Relaxed point defects in HgAs2Sn6 (Fd-3m)

Each is one defect in a periodic cell, named by the atoms that it adds and removes. Nearby atoms may have rearranged, and its site needn't be the most stable one. Unless it was free, the lattice is the bulk crystal's, which may come from another functional.

One Sn vacancy (As16Hg8Sn47, charge +2), relaxed in r2SCAN:
71
Lattice="-8.4895 -8.4895 0 8.4895 -8.4895 0 0 0 16.9789" pbc="T T T"
Hg 4.2 -12.777 0.011
As 0.746 -13.482 0.688
As -5.113 -7.841 0.699
Sn -1.855 -13.89 1.108
Sn 1.076 -10.871 1.073
Sn -5.427 -10.457 1.078
Sn -2.527 -7.411 1.109
Sn 5.326 -9.654 1.96
Sn -1.203 -3.217 1.975
Sn -3.15 -11.669 2.302
Sn -1.181 -9.611 2.269
Sn 3.069 -11.046 3.127
Sn 6.636 -7.407 3.129
Sn -2.694 -5.402 3.143
Sn 1.101 -1.951 3.145
As -7.72 -7.806 3.355
As 3.141 -13.685 3.648
Hg -0.065 -12.68 4.179
Hg -4.109 -8.542 4.412
As -0.759 -9.13 4.842
As -3.444 -11.993 4.925
Sn 1.856 -9.49 5.158
Sn -1.051 -6.515 5.194
Sn 5.455 -6.097 5.335
Sn 2.468 -3.026 5.383
Sn -6.883 -6.927 5.745
Sn 3.181 -7.347 6.524
Sn 1.193 -5.285 6.529
Sn -0.885 -14.531 7.244
Sn -6.014 -9.355 7.281
Sn 1.425 -11.123 7.459
Sn -2.526 -7.01 7.578
As -1.022 -11.903 7.894
As -3.389 -9.43 7.921
Hg 0.133 -8.398 8.467
Hg 4.14 -4.294 8.541
As 3.584 -7.748 9.134
As 0.872 -4.848 9.161
Sn 6.213 -7.311 9.487
Sn 1.158 -2.201 9.532
Sn 3.112 -10.321 9.627
Sn -1.675 -5.369 9.736
Sn -1.138 -11.646 10.55
Sn -3.108 -9.61 10.571
Sn 7.352 -9.562 10.796
Sn -3.114 -3.157 10.815
Sn -2.468 -13.895 11.609
Sn -5.418 -10.838 11.658
Sn 1.16 -10.419 11.708
Sn -1.791 -7.384 11.731
As 3.409 -4.979 11.995
As 0.801 -7.816 12.06
Hg 4.266 -8.503 12.734
Hg -0.051 -4.196 12.789
As 7.65 -9.219 13.424
As -3.437 -3.571 13.431
Sn -1.173 -15.1 13.832
Sn 2.46 -11.651 13.907
Sn -6.736 -9.636 13.856
Sn -3.159 -6.182 13.889
Sn 3.094 -5.353 14.625
Sn 1.124 -7.404 14.677
Sn 1.084 -13.856 15.058
Sn -5.441 -7.426 15.071
Sn 1.749 -3.173 15.85
Sn 2.425 -9.623 15.895
Sn 5.335 -6.61 15.876
Sn -1.166 -6.193 15.916
As 5.014 -9.225 16.316
As -0.844 -3.59 16.329
Hg -0.073 -0.078 16.947

One Sn vacancy (As16Hg8Sn47, charge +4), loosely relaxed in r2SCAN:
71
Lattice="-8.4895 -8.4895 0 8.4895 -8.4895 0 0 0 16.9789" pbc="T T T"
As 0.586 -13.315 0.599
As -4.923 -7.897 0.61
Sn -1.959 -13.828 1.111
Sn 1.084 -10.769 1.093
Sn -5.432 -10.442 1.108
Sn -2.379 -7.37 1.11
Sn 5.311 -9.584 1.906
Sn -1.185 -3.112 1.903
Hg 2.26 -14.671 2.279
Sn -1.177 -9.606 2.336
Sn -3.173 -11.606 2.352
Sn 3.11 -10.954 3.068
Sn 6.51 -7.327 3.109
Sn -2.526 -5.322 3.074
Sn 1.093 -1.957 3.132
As 0.539 -16.403 3.72
As 3.58 -13.33 4.117
Hg -4.126 -8.534 4.485
As -0.733 -9.146 4.897
As -3.519 -11.956 4.952
Sn 1.886 -9.497 5.155
Sn -1.05 -6.527 5.184
Sn 5.304 -6.062 5.314
Sn 2.383 -3.109 5.365
Sn 1.011 -15.884 6.227
Sn 3.125 -7.364 6.594
Sn 1.131 -5.326 6.596
Sn -1.218 -14.425 7.363
Sn -6.017 -9.588 7.385
Sn 1.409 -11.087 7.475
Sn -2.608 -6.959 7.53
As -1.086 -11.813 7.912
As -3.411 -9.419 7.935
Hg 0.08 -8.399 8.426
Hg 4.065 -4.307 8.583
As 3.507 -7.726 9.215
As 0.814 -4.885 9.219
Sn 6.105 -7.298 9.621
Sn 1.102 -2.26 9.624
Sn 3.066 -10.309 9.669
Sn -1.757 -5.362 9.731
Sn -1.183 -11.591 10.563
Sn -3.152 -9.563 10.587
Sn 5.334 -11.63 10.821
Sn 7.313 -9.557 10.836
Sn -2.484 -13.818 11.672
Sn -5.428 -10.8 11.696
Sn 1.105 -10.373 11.721
Sn -1.838 -7.349 11.735
As 0.759 -7.766 12.047
As 3.397 -4.931 12.028
Hg 4.238 -8.48 12.768
Hg -0.073 -4.149 12.785
As -3.477 -3.519 13.438
As 7.636 -9.185 13.462
Sn -1.192 -15.064 13.858
Sn 2.42 -11.6 13.897
Sn -6.739 -9.574 13.865
Sn -3.165 -6.12 13.893
Sn 3.064 -5.311 14.639
Sn 1.102 -7.352 14.653
Sn 1.083 -13.82 15.023
Sn -5.445 -7.358 15.037
Sn 1.77 -3.108 15.849
Sn 2.391 -9.565 15.872
Sn 5.3 -6.564 15.869
Sn -1.149 -6.117 15.885
As 4.99 -9.176 16.279
As -0.829 -3.506 16.274
Hg 8.361 -8.537 16.897
Hg 4.27 -12.685 16.96

One Sn vacancy (As16Hg8Sn47, charge -2, atomic moments summing to 1.1 μB), loosely relaxed in r2SCAN:
71
Lattice="-8.4895 -8.4895 0 8.4895 -8.4895 0 0 0 16.9789" pbc="T T T"
Hg -8.464 -8.465 0.039
Hg -4.278 -4.28 0.084
As 0.774 -13.405 0.708
As -5.006 -7.8 0.715
Sn 1.125 -10.786 1.104
Sn -5.378 -10.409 1.132
Sn -2.408 -7.364 1.138
Sn -1.82 -13.853 1.156
Sn 5.421 -9.556 1.896
Sn -1.091 -3.129 1.912
Sn -3.115 -11.638 2.376
Sn -1.137 -9.588 2.381
Sn 3.147 -10.763 3.125
Sn 6.718 -7.365 3.187
Sn -2.382 -5.336 3.153
Sn 1.145 -1.858 3.2
As -7.65 -7.724 3.532
As 3.552 -13.329 3.658
Hg 0.041 -12.75 4.251
Hg -4.276 -8.415 4.274
As -3.453 -12.043 4.985
As -0.785 -9.197 4.977
Sn 1.806 -9.726 5.442
Sn 5.392 -6.18 5.414
Sn 2.438 -3.074 5.438
Sn -1.273 -6.603 5.49
Sn 1.573 -15.348 6.121
Sn 3.072 -7.417 6.584
Sn 1.09 -5.334 6.57
Sn 1.785 -12.028 7.248
Sn -3.558 -6.522 7.308
Sn -1.016 -14.7 7.395
Sn -6.06 -9.423 7.367
As -0.845 -12.069 7.838
As -3.441 -9.189 7.837
Hg -0.07 -8.531 8.395
Hg 4.234 -4.275 8.475
As 3.449 -7.903 9.178
As 0.73 -4.9 9.168
Sn 3.097 -10.555 9.443
Sn -1.892 -5.414 9.458
Sn 1.094 -2.279 9.527
Sn 6.047 -7.424 9.551
Sn -1.149 -11.661 10.434
Sn -3.118 -9.605 10.431
Sn 7.317 -9.618 10.847
Sn -3.124 -3.213 10.803
Sn -2.458 -13.898 11.579
Sn -5.417 -10.814 11.602
Sn 1.171 -10.439 11.573
Sn -1.813 -7.352 11.566
As 0.788 -7.82 11.989
As 3.437 -4.942 12.014
Hg 4.205 -8.491 12.665
Hg 0 -4.269 12.667
As -3.461 -3.573 13.436
As 7.697 -9.191 13.466
Sn -1.136 -15.063 13.826
Sn 2.437 -11.623 13.845
Sn -6.678 -9.602 13.847
Sn -3.108 -6.182 13.824
Sn 1.133 -7.4 14.603
Sn 3.105 -5.343 14.625
Sn 1.131 -13.83 15.078
Sn -5.373 -7.392 15.083
Sn 2.439 -9.598 15.854
Sn 5.38 -6.551 15.882
Sn -1.122 -6.17 15.874
Sn 1.828 -3.124 15.864
As 5.04 -9.167 16.26
As -0.767 -3.556 16.273

One Sn vacancy (As16Hg8Sn47, charge -4), relaxed in r2SCAN:
71
Lattice="-8.4895 -8.4895 0 8.4895 -8.4895 0 0 0 16.9789" pbc="T T T"
Hg -8.469 -8.508 0.063
Hg 4.171 -12.8 0.167
As 0.72 -13.425 0.754
As -4.974 -7.832 0.759
Sn -5.391 -10.446 1.141
Sn -1.891 -13.878 1.178
Sn 1.129 -10.809 1.167
Sn -2.363 -7.413 1.167
Sn 5.353 -9.616 1.922
Sn -1.137 -3.178 1.928
Sn -3.139 -11.65 2.409
Sn -1.127 -9.635 2.437
Sn 3.123 -10.859 3.221
Sn 6.628 -7.405 3.2
Sn -2.425 -5.394 3.19
Sn 1.106 -1.906 3.19
As 3.458 -13.479 3.325
As -7.739 -7.782 3.326
Hg -0.05 -12.712 4.271
Hg -4.21 -8.51 4.255
As -3.5 -12.051 5.014
As -0.759 -9.218 5.047
Sn -1.23 -6.608 5.503
Sn 5.451 -6.174 5.502
Sn 2.401 -2.998 5.51
Sn 2.026 -14.922 5.634
Sn 1.838 -9.773 5.551
Sn 3.094 -7.407 6.627
Sn 1.113 -5.324 6.611
Sn -0.755 -14.728 7.317
Sn 1.95 -12.096 7.342
Sn -6.197 -9.189 7.314
Sn -3.531 -6.533 7.293
As -3.537 -9.192 7.824
As -0.711 -12.077 7.858
Hg -4.096 -12.678 8.342
Hg -0.131 -8.52 8.425
As 3.51 -7.818 9.231
As 0.687 -4.889 9.196
Sn 3.109 -10.461 9.476
Sn 6.138 -7.385 9.477
Sn -1.937 -5.379 9.474
Sn 1.105 -2.255 9.473
Sn -1.13 -11.656 10.425
Sn -3.133 -9.62 10.405
Sn 7.351 -9.595 10.838
Sn -3.13 -3.154 10.821
Sn -2.436 -13.907 11.561
Sn -5.441 -10.806 11.585
Sn 1.168 -10.418 11.59
Sn -1.869 -7.352 11.562
As 0.729 -7.813 12.009
As 3.45 -4.937 11.991
Hg 4.174 -8.495 12.616
Hg -0.02 -4.278 12.641
As -3.495 -3.563 13.446
As 7.716 -9.185 13.469
Sn -1.153 -15.067 13.844
Sn -3.14 -6.17 13.837
Sn 2.4 -11.626 13.872
Sn -6.663 -9.597 13.866
Sn 1.104 -7.401 14.615
Sn 3.093 -5.363 14.596
Sn 1.103 -13.834 15.126
Sn -5.387 -7.38 15.135
Sn 2.378 -9.609 15.887
Sn 5.348 -6.576 15.884
Sn -1.151 -6.184 15.883
Sn 1.829 -3.144 15.858
As 4.979 -9.189 16.279
As -0.77 -3.578 16.287

One Sn vacancy (As16Hg8Sn47, charge +1, atomic moments summing to 0.5 μB), loosely relaxed in r2SCAN:
71
Lattice="-8.4895 -8.4895 0 8.4895 -8.4895 0 0 0 16.9789" pbc="T T T"
Hg -4.283 -4.292 0.004
As 0.74 -13.472 0.698
As -5.096 -7.839 0.714
Sn -1.86 -13.89 1.126
Sn 1.072 -10.857 1.068
Sn -5.427 -10.453 1.098
Sn -2.506 -7.411 1.103
Sn 5.335 -9.633 1.943
Sn -1.186 -3.194 1.961
Sn -3.155 -11.669 2.323
Sn -1.184 -9.615 2.271
Sn 3.077 -10.999 3.104
Sn -2.654 -5.384 3.112
Sn 6.623 -7.398 3.156
Sn 1.101 -1.938 3.168
As -7.732 -7.796 3.357
As 3.208 -13.62 3.569
Hg -0.046 -12.678 4.212
Hg -4.13 -8.521 4.419
As -0.754 -9.126 4.836
As -3.45 -11.996 4.944
Sn 1.861 -9.497 5.188
Sn -1.061 -6.512 5.191
Sn 5.455 -6.102 5.382
Sn 2.46 -3.02 5.416
Sn -6.842 -6.879 5.739
Sn 1.174 -5.287 6.54
Sn 3.17 -7.344 6.552
Sn -0.869 -14.574 7.277
Sn -6.055 -9.335 7.298
Sn 1.452 -11.133 7.477
Sn -2.518 -7.019 7.581
As -0.993 -11.955 7.886
As -3.429 -9.431 7.908
Hg 0.028 -8.522 8.286
Hg 4.148 -4.292 8.533
As 3.569 -7.746 9.166
As 0.841 -4.867 9.167
Sn 6.2 -7.349 9.483
Sn 1.151 -2.224 9.525
Sn 3.119 -10.324 9.643
Sn -1.706 -5.373 9.733
Sn -1.141 -11.652 10.532
Sn -3.114 -9.615 10.552
Sn 7.359 -9.577 10.814
Sn -3.113 -3.155 10.821
Sn -2.46 -13.911 11.592
Sn -5.422 -10.838 11.65
Sn 1.151 -10.418 11.7
Sn -1.806 -7.386 11.722
As 3.422 -4.977 11.998
As 0.79 -7.811 12.05
Hg 4.255 -8.504 12.738
Hg -0.047 -4.2 12.784
As 7.663 -9.217 13.443
As -3.453 -3.571 13.436
Sn -1.167 -15.096 13.83
Sn 2.444 -11.654 13.901
Sn -6.72 -9.632 13.861
Sn -3.156 -6.182 13.891
Sn 3.098 -5.356 14.623
Sn 1.124 -7.404 14.662
Sn 1.087 -13.859 15.071
Sn -5.431 -7.423 15.087
Sn 2.422 -9.621 15.884
Sn 5.343 -6.598 15.878
Sn -1.154 -6.192 15.91
Sn 1.769 -3.169 15.856
As 5.014 -9.213 16.301
As -0.826 -3.588 16.32
Hg 8.421 -8.555 16.958

One Sn vacancy (As16Hg8Sn47, charge +3, atomic moments summing to 0.6 μB), loosely relaxed in r2SCAN:
71
Lattice="-8.4895 -8.4895 0 8.4895 -8.4895 0 0 0 16.9789" pbc="T T T"
As 0.552 -13.3 0.573
As -4.925 -7.904 0.592
Sn -1.98 -13.841 1.144
Sn 1.076 -10.766 1.101
Sn -5.449 -10.44 1.13
Sn -2.388 -7.368 1.115
Sn 5.322 -9.574 1.934
Sn -1.176 -3.11 1.928
Hg 2.154 -14.73 2.217
Sn -1.193 -9.611 2.339
Sn -3.193 -11.611 2.385
Sn 3.1 -10.946 3.082
Sn -2.55 -5.321 3.084
Sn 6.531 -7.324 3.167
Sn 1.086 -1.922 3.174
As 0.563 -16.37 3.756
As 3.511 -13.368 4.054
Hg -4.167 -8.46 4.516
As -0.743 -9.146 4.896
As -3.518 -11.935 4.992
Sn 1.875 -9.495 5.18
Sn -1.076 -6.531 5.2
Sn 5.358 -6.041 5.387
Sn 2.379 -3.043 5.428
Sn 1.493 -15.421 6.104
Sn 3.123 -7.341 6.59
Sn 1.119 -5.308 6.583
Sn -1.043 -14.507 7.337
Sn -6.122 -9.423 7.373
Sn 1.42 -11.151 7.466
Sn -2.603 -7.037 7.555
As -1.051 -11.886 7.927
As -3.478 -9.467 7.93
Hg 0.065 -8.432 8.395
Hg 4.062 -4.3 8.563
As 3.516 -7.732 9.202
As 0.795 -4.889 9.208
Sn 6.129 -7.314 9.558
Sn 1.094 -2.256 9.594
Sn 3.064 -10.314 9.65
Sn -1.767 -5.377 9.727
Sn -1.183 -11.623 10.569
Sn -3.159 -9.6 10.577
Sn 5.332 -11.633 10.816
Sn 7.31 -9.561 10.834
Sn -2.501 -13.865 11.64
Sn -5.45 -10.823 11.677
Sn 1.107 -10.387 11.712
Sn -1.847 -7.373 11.726
As 0.752 -7.782 12.048
As 3.381 -4.956 12.024
Hg 4.22 -8.481 12.76
Hg -0.076 -4.192 12.786
As -3.476 -3.53 13.432
As 7.628 -9.201 13.467
Sn -1.21 -15.081 13.85
Sn 2.422 -11.609 13.895
Sn -6.747 -9.594 13.857
Sn -3.168 -6.131 13.885
Sn 3.066 -5.319 14.639
Sn 1.099 -7.361 14.653
Sn 1.071 -13.832 15.007
Sn -5.452 -7.371 15.024
Sn 2.388 -9.575 15.876
Sn 5.298 -6.568 15.882
Sn -1.155 -6.118 15.887
Sn 1.771 -3.113 15.858
As 4.985 -9.177 16.301
As -0.831 -3.508 16.294
Hg 8.349 -8.547 16.923
Hg 4.266 -12.673 16.967

One Sn vacancy (As16Hg8Sn47, charge -1, atomic moments summing to 0.5 μB), relaxed in r2SCAN:
71
Lattice="-8.4895 -8.4895 0 8.4895 -8.4895 0 0 0 16.9789" pbc="T T T"
Hg 0.032 -16.926 0.036
Hg -4.258 -4.27 0.091
As 0.812 -13.388 0.673
As -5.004 -7.756 0.689
Sn -1.783 -13.825 1.142
Sn 1.151 -10.773 1.079
Sn -5.367 -10.356 1.138
Sn -2.406 -7.334 1.125
Sn 5.472 -9.516 1.919
Sn -1.049 -3.081 1.953
Sn -1.127 -9.571 2.34
Sn -3.109 -11.624 2.366
Sn 3.181 -10.755 3.091
Sn -2.375 -5.304 3.139
Sn 6.8 -7.313 3.196
Sn 1.191 -1.751 3.237
As -7.533 -7.582 3.678
As 3.622 -13.252 3.813
Hg 0.015 -12.708 4.204
Hg -4.258 -8.398 4.277
As -0.794 -9.188 4.94
As -3.441 -12.052 4.974
Sn 1.8 -9.701 5.353
Sn -1.273 -6.597 5.441
Sn 5.375 -6.194 5.384
Sn 2.446 -3.085 5.425
Sn 1.527 -15.359 6.357
Sn 1.082 -5.343 6.548
Sn 3.056 -7.432 6.562
Sn 1.589 -12.039 7.129
Sn -3.549 -6.623 7.269
Sn -1.125 -14.694 7.442
Sn -5.999 -9.503 7.412
As -1.002 -12.074 7.855
As -3.393 -9.255 7.863
Hg -0.04 -8.573 8.354
Hg 4.139 -4.365 8.517
As 3.405 -8.017 9.141
As 0.71 -4.924 9.143
Sn 3.058 -10.675 9.381
Sn -1.918 -5.451 9.424
Sn 1.075 -2.31 9.549
Sn 5.983 -7.468 9.577
Sn -1.17 -11.683 10.474
Sn -3.12 -9.614 10.477
Sn 7.291 -9.646 10.843
Sn -3.141 -3.254 10.769
Sn -2.494 -13.926 11.587
Sn -5.432 -10.823 11.616
Sn 1.176 -10.454 11.553
Sn -1.793 -7.355 11.563
As 0.819 -7.82 11.969
As 3.41 -4.943 12.045
Hg 4.197 -8.497 12.667
Hg -0.001 -4.276 12.655
As -3.447 -3.576 13.401
As 7.684 -9.204 13.462
Sn -1.135 -15.073 13.815
Sn 2.455 -11.613 13.828
Sn -6.684 -9.597 13.847
Sn -3.081 -6.173 13.819
Sn 1.143 -7.395 14.599
Sn 3.11 -5.328 14.66
Sn 1.142 -13.822 15.039
Sn -5.36 -7.382 15.049
Sn 2.467 -9.588 15.838
Sn 5.4 -6.541 15.887
Sn -1.102 -6.145 15.876
Sn 1.837 -3.097 15.882
As 5.067 -9.154 16.282
As -0.753 -3.533 16.313

One Sn vacancy (As16Hg8Sn47, charge -3, atomic moments summing to 0.6 μB), relaxed in r2SCAN:
71
Lattice="-8.4895 -8.4895 0 8.4895 -8.4895 0 0 0 16.9789" pbc="T T T"
Hg 4.179 -12.778 0.135
Hg -8.467 -8.497 0.082
As 0.724 -13.431 0.741
As -4.979 -7.828 0.742
Sn -5.401 -10.436 1.146
Sn -1.886 -13.873 1.169
Sn 1.137 -10.817 1.154
Sn -2.372 -7.399 1.158
Sn 5.357 -9.616 1.938
Sn -1.139 -3.177 1.944
Sn -3.137 -11.645 2.394
Sn -1.124 -9.624 2.405
Sn 3.118 -10.882 3.217
Sn 6.641 -7.392 3.196
Sn -2.445 -5.397 3.196
Sn 1.105 -1.882 3.202
As -7.707 -7.739 3.339
As 3.412 -13.522 3.351
Hg -0.084 -12.703 4.294
Hg -4.212 -8.512 4.266
As -3.486 -12.055 4.998
As -0.768 -9.21 5.011
Sn 1.825 -9.743 5.509
Sn -1.24 -6.607 5.503
Sn 5.46 -6.176 5.492
Sn 2.414 -3.02 5.486
Sn 2.025 -14.916 5.694
Sn 3.101 -7.407 6.615
Sn 1.114 -5.328 6.604
Sn -0.78 -14.716 7.34
Sn 1.835 -12.037 7.309
Sn -6.09 -9.235 7.304
Sn -3.505 -6.546 7.325
As -3.451 -9.202 7.838
As -0.801 -12.07 7.864
Hg -4.152 -12.683 8.38
Hg -0.082 -8.507 8.434
As 3.499 -7.871 9.211
As 0.709 -4.86 9.192
Sn 3.11 -10.514 9.468
Sn 6.118 -7.394 9.484
Sn -1.908 -5.379 9.48
Sn 1.097 -2.222 9.474
Sn -1.14 -11.659 10.45
Sn -3.125 -9.615 10.433
Sn 7.331 -9.591 10.844
Sn -3.123 -3.175 10.824
Sn -2.45 -13.912 11.565
Sn -5.444 -10.806 11.582
Sn 1.171 -10.427 11.584
Sn -1.848 -7.349 11.567
As 0.752 -7.815 11.998
As 3.438 -4.935 11.994
Hg 4.176 -8.486 12.612
Hg -0.01 -4.277 12.639
As -3.49 -3.569 13.447
As 7.703 -9.191 13.473
Sn -1.159 -15.072 13.842
Sn -3.129 -6.177 13.837
Sn 2.403 -11.632 13.866
Sn -6.675 -9.604 13.858
Sn 1.117 -7.403 14.609
Sn 3.093 -5.352 14.604
Sn 1.104 -13.843 15.112
Sn -5.385 -7.392 15.115
Sn 2.393 -9.613 15.88
Sn 5.346 -6.575 15.885
Sn -1.137 -6.186 15.88
Sn 1.82 -3.138 15.864
As 4.99 -9.188 16.294
As -0.774 -3.579 16.3

One As vacancy (As15Hg8Sn48, charge +1), relaxed in r2SCAN:
71
Lattice="-8.4895 -8.4895 0 8.4895 -8.4895 0 0 0 16.9789" pbc="T T T"
Hg 8.474 -8.497 0.001
Hg -4.272 -4.273 0.03
As 0.72 -13.487 0.712
As -5.091 -7.832 0.709
Sn -1.885 -13.872 1.11
Sn -5.383 -10.451 1.084
Sn 1.128 -10.904 1.158
Sn -2.523 -7.338 1.176
Sn 5.378 -9.64 1.889
Sn -1.136 -3.188 1.929
Sn -3.109 -11.637 2.343
Sn -1.14 -9.569 2.375
Sn 6.612 -7.398 3.124
Sn 1.13 -1.947 3.133
Sn 3.155 -10.981 3.21
Sn -2.605 -5.295 3.234
As -7.762 -7.82 3.426
Hg -4.287 -8.479 4.159
Hg -0.031 -12.663 4.283
As -3.432 -12.036 4.951
As -0.782 -9.169 4.993
Sn 1.828 -9.6 5.38
Sn -1.104 -6.542 5.359
Sn 5.403 -6.159 5.353
Sn 2.463 -3.101 5.372
Sn 3.229 -13.715 5.876
Sn -7.279 -7.299 5.988
Sn 3.149 -7.373 6.585
Sn 1.171 -5.324 6.579
Sn -6.04 -9.516 7.324
Sn -1.051 -14.65 7.357
Sn 1.875 -11.623 7.367
Sn -3.111 -6.519 7.372
As -0.736 -12.035 7.769
As -3.437 -9.137 7.763
Hg -4.224 -12.73 8.481
Hg 0.046 -8.504 8.487
As 3.517 -7.794 9.19
As 0.77 -4.874 9.175
Sn 3.145 -10.402 9.616
Sn 6.123 -7.374 9.583
Sn -1.82 -5.322 9.615
Sn 1.148 -2.256 9.558
Sn -1.123 -11.635 10.381
Sn -3.097 -9.576 10.374
Sn 7.379 -9.579 10.84
Sn -3.092 -3.128 10.887
Sn -2.428 -13.845 11.594
Sn -5.36 -10.798 11.617
Sn 1.135 -10.416 11.644
Sn -1.805 -7.364 11.608
As 3.449 -4.937 11.992
As 0.791 -7.81 12.067
Hg -0.002 -4.217 12.736
Hg 4.229 -8.498 12.758
As 7.717 -9.177 13.447
As -3.455 -3.561 13.497
Sn -1.136 -15.06 13.825
Sn -6.664 -9.605 13.841
Sn -3.122 -6.185 13.837
Sn 2.422 -11.641 13.873
Sn 3.094 -5.364 14.608
Sn 1.116 -7.424 14.692
Sn 1.115 -13.846 15.083
Sn -5.385 -7.4 15.077
Sn 1.809 -3.155 15.832
Sn 2.417 -9.651 15.911
Sn 5.349 -6.596 15.852
Sn -1.162 -6.191 15.916
As 5.021 -9.214 16.255
As -0.788 -3.581 16.291

One As vacancy (As15Hg8Sn48, charge -1), relaxed in r2SCAN:
71
Lattice="-8.4895 -8.4895 0 8.4895 -8.4895 0 0 0 16.9789" pbc="T T T"
Hg -4.275 -4.28 0.043
Hg -0.044 -0.044 0.016
As 0.715 -13.437 0.727
As -5.085 -7.858 0.74
Sn -1.884 -13.883 1.135
Sn -5.414 -10.474 1.135
Sn 1.137 -10.83 1.182
Sn -2.51 -7.364 1.24
Sn 5.195 -9.661 1.967
Sn -1.291 -3.235 2.002
Sn -3.11 -11.64 2.372
Sn -1.14 -9.583 2.409
Sn 6.559 -7.436 3.135
Sn 1.04 -2.006 3.142
Sn 3.059 -11.171 3.276
As -7.808 -7.866 3.391
Sn -2.69 -5.417 3.364
Hg 0.02 -12.712 4.224
Hg -4.244 -8.516 4.245
As -3.448 -12.028 4.982
As -0.729 -9.176 5.014
Sn 1.903 -9.442 5.203
Sn -1.007 -6.561 5.349
Sn 5.415 -6.15 5.387
Sn 2.439 -3.075 5.392
Sn -5.059 -5.126 5.602
Sn -7.15 -7.192 5.889
Sn 3.156 -7.341 6.645
Sn 1.194 -5.294 6.65
Sn 1.93 -11.538 7.173
Sn -0.962 -14.627 7.32
Sn -6.046 -9.453 7.321
Sn -3.075 -6.51 7.323
As -0.668 -12.015 7.745
As -3.437 -9.125 7.769
Hg -0.046 -8.523 8.361
Hg -4.185 -12.661 8.473
As 3.567 -7.804 9.233
As 0.792 -4.84 9.24
Sn 3.15 -10.426 9.532
Sn 6.173 -7.356 9.561
Sn -1.809 -5.332 9.597
Sn 1.139 -2.217 9.559
Sn -1.086 -11.622 10.352
Sn -3.086 -9.582 10.376
Sn 7.359 -9.584 10.858
Sn -3.114 -3.147 10.858
Sn -2.393 -13.83 11.584
Sn -5.365 -10.785 11.621
Sn 1.173 -10.409 11.602
Sn -1.811 -7.361 11.604
As 0.784 -7.805 12.023
As 3.477 -4.926 11.985
Hg 4.242 -8.509 12.717
Hg -0.032 -4.216 12.781
As 7.711 -9.178 13.466
As -3.478 -3.579 13.474
Sn -1.146 -15.058 13.845
Sn 2.404 -11.64 13.866
Sn -6.674 -9.628 13.875
Sn -3.127 -6.2 13.852
Sn 1.096 -7.418 14.646
Sn 3.079 -5.365 14.6
Sn 1.112 -13.849 15.108
Sn -5.393 -7.414 15.109
Sn 2.384 -9.634 15.89
Sn 5.33 -6.601 15.871
Sn -1.179 -6.224 15.946
Sn 1.781 -3.18 15.878
As 4.978 -9.21 16.305
As -0.821 -3.621 16.356

One As vacancy (As15Hg8Sn48, charge -3), relaxed in r2SCAN:
71
Lattice="-8.4895 -8.4895 0 8.4895 -8.4895 0 0 0 16.9789" pbc="T T T"
Hg -0.04 -0.059 0.032
Hg -4.249 -4.255 0.096
As 0.77 -13.407 0.725
As -4.966 -7.82 0.724
Sn -1.824 -13.853 1.153
Sn 1.249 -10.799 1.237
Sn -5.355 -10.416 1.152
Sn -2.389 -7.277 1.28
Sn 5.315 -9.627 1.886
Sn -1.158 -3.22 1.9
Sn -3.069 -11.618 2.384
Sn -1.081 -9.579 2.399
Sn 6.63 -7.426 3.13
Sn 1.082 -1.921 3.144
Sn -2.812 -5.203 3.25
Sn 3.264 -11.171 3.256
As -7.75 -7.795 3.546
Hg 0.139 -12.768 4.183
Hg -4.262 -8.446 4.252
As -3.476 -12.054 4.978
As -0.719 -9.192 4.992
Sn 1.911 -9.588 5.271
Sn -1.18 -6.559 5.266
Sn 5.364 -6.18 5.367
Sn 2.395 -3.143 5.373
Sn 3.236 -13.709 5.667
Sn -7.227 -7.26 6.124
Sn 3.081 -7.373 6.624
Sn 1.064 -5.351 6.594
Sn 1.886 -11.677 7.274
Sn -3.236 -6.566 7.318
Sn -1.071 -14.625 7.35
Sn -6.101 -9.582 7.361
As -0.745 -12.016 7.764
As -3.497 -9.197 7.786
Hg -0.043 -8.453 8.389
Hg 4.23 -4.241 8.46
As 3.529 -7.779 9.226
As 0.713 -4.931 9.21
Sn 3.11 -10.399 9.525
Sn 6.134 -7.387 9.566
Sn -1.9 -5.371 9.552
Sn 1.102 -2.331 9.583
Sn -1.11 -11.622 10.366
Sn -3.122 -9.605 10.385
Sn -3.151 -3.153 10.828
Sn 7.348 -9.614 10.861
Sn -2.375 -13.856 11.58
Sn -5.387 -10.822 11.615
Sn 1.153 -10.398 11.605
Sn -1.866 -7.363 11.599
As 0.738 -7.791 11.996
As 3.508 -4.941 12.005
Hg 4.255 -8.486 12.699
Hg -0.022 -4.258 12.75
As -3.495 -3.559 13.446
As 7.745 -9.175 13.472
Sn -1.109 -15.048 13.846
Sn 2.4 -11.596 13.88
Sn -6.63 -9.603 13.866
Sn -3.104 -6.165 13.864
Sn 1.111 -7.394 14.614
Sn 3.11 -5.356 14.609
Sn 1.148 -13.832 15.11
Sn -5.356 -7.388 15.11
Sn 2.406 -9.582 15.898
Sn 5.378 -6.551 15.877
Sn -1.122 -6.17 15.926
Sn 1.864 -3.136 15.875
As 5.013 -9.156 16.245
As -0.737 -3.556 16.241
